Relaxed surfaces of Hf3Te2La2 (I4/mmm)

Miller indices refer to the conventional cell with roughly a = 4.6 Å, c = 37.0 Å. A slab's termination, or an adsorbate's site, needn't be the most stable one. Unless it was free, the lattice is the bulk crystal's, which may come from another functional.

A (001) slab (6 Hf, 4 La and 4 Te atoms), relaxed in r2SCAN:
14
Lattice="4.4544 0 0 0 4.4544 0 0 0 32.6593" pbc="T T F"
Te 0 0 7.755
La 2.227 2.227 8.531
La 0 0 11.055
Te 2.227 2.227 11.89
Hf 2.227 0 14.153
Hf 0 2.227 14.153
Hf 0 0 16.33
Hf 2.227 2.227 16.33
Hf 2.227 0 18.506
Hf 0 2.227 18.506
Te 2.227 2.227 20.769
La 0 0 21.604
La 2.227 2.227 24.128
Te 0 0 24.905

A (001) slab with La4Te4 beyond the crystal's formula (6 Hf, 8 La and 8 Te atoms), relaxed in r2SCAN:
22
Lattice="4.4544 0 0 0 4.4544 0 0 0 46.2968" pbc="T T F"
Te 0 0 7.976
La 2.227 2.227 8.613
La 0 0 11.302
Te 2.227 2.227 11.84
Te 0 0 14.655
La 2.227 2.227 15.277
La 0 0 17.9
Te 2.227 2.227 18.708
Hf 2.227 0 20.97
Hf 0 2.227 20.97
Hf 0 0 23.148
Hf 2.227 2.227 23.148
Hf 2.227 0 25.327
Hf 0 2.227 25.327
Te 2.227 2.227 27.589
La 0 0 28.397
La 2.227 2.227 31.02
Te 0 0 31.642
Te 2.227 2.227 34.457
La 0 0 34.994
La 2.227 2.227 37.684
Te 0 0 38.321

A (001) slab with La2Te2 beyond the crystal's formula (6 Hf, 6 La and 6 Te atoms), relaxed in r2SCAN:
18
Lattice="4.4544 0 0 0 4.4544 0 0 0 39.4227" pbc="T T F"
Te 2.227 2.227 8.019
La 0 0 8.338
Te 0 0 11.368
La 2.227 2.227 11.628
La 0 0 14.485
Te 2.227 2.227 15.275
Hf 2.227 0 17.532
Hf 0 2.227 17.532
Hf 0 0 19.711
Hf 2.227 2.227 19.711
Hf 2.227 0 21.891
Hf 0 2.227 21.891
Te 2.227 2.227 24.148
La 0 0 24.938
La 2.227 2.227 27.795
Te 0 0 28.054
La 0 0 31.085
Te 2.227 2.227 31.404
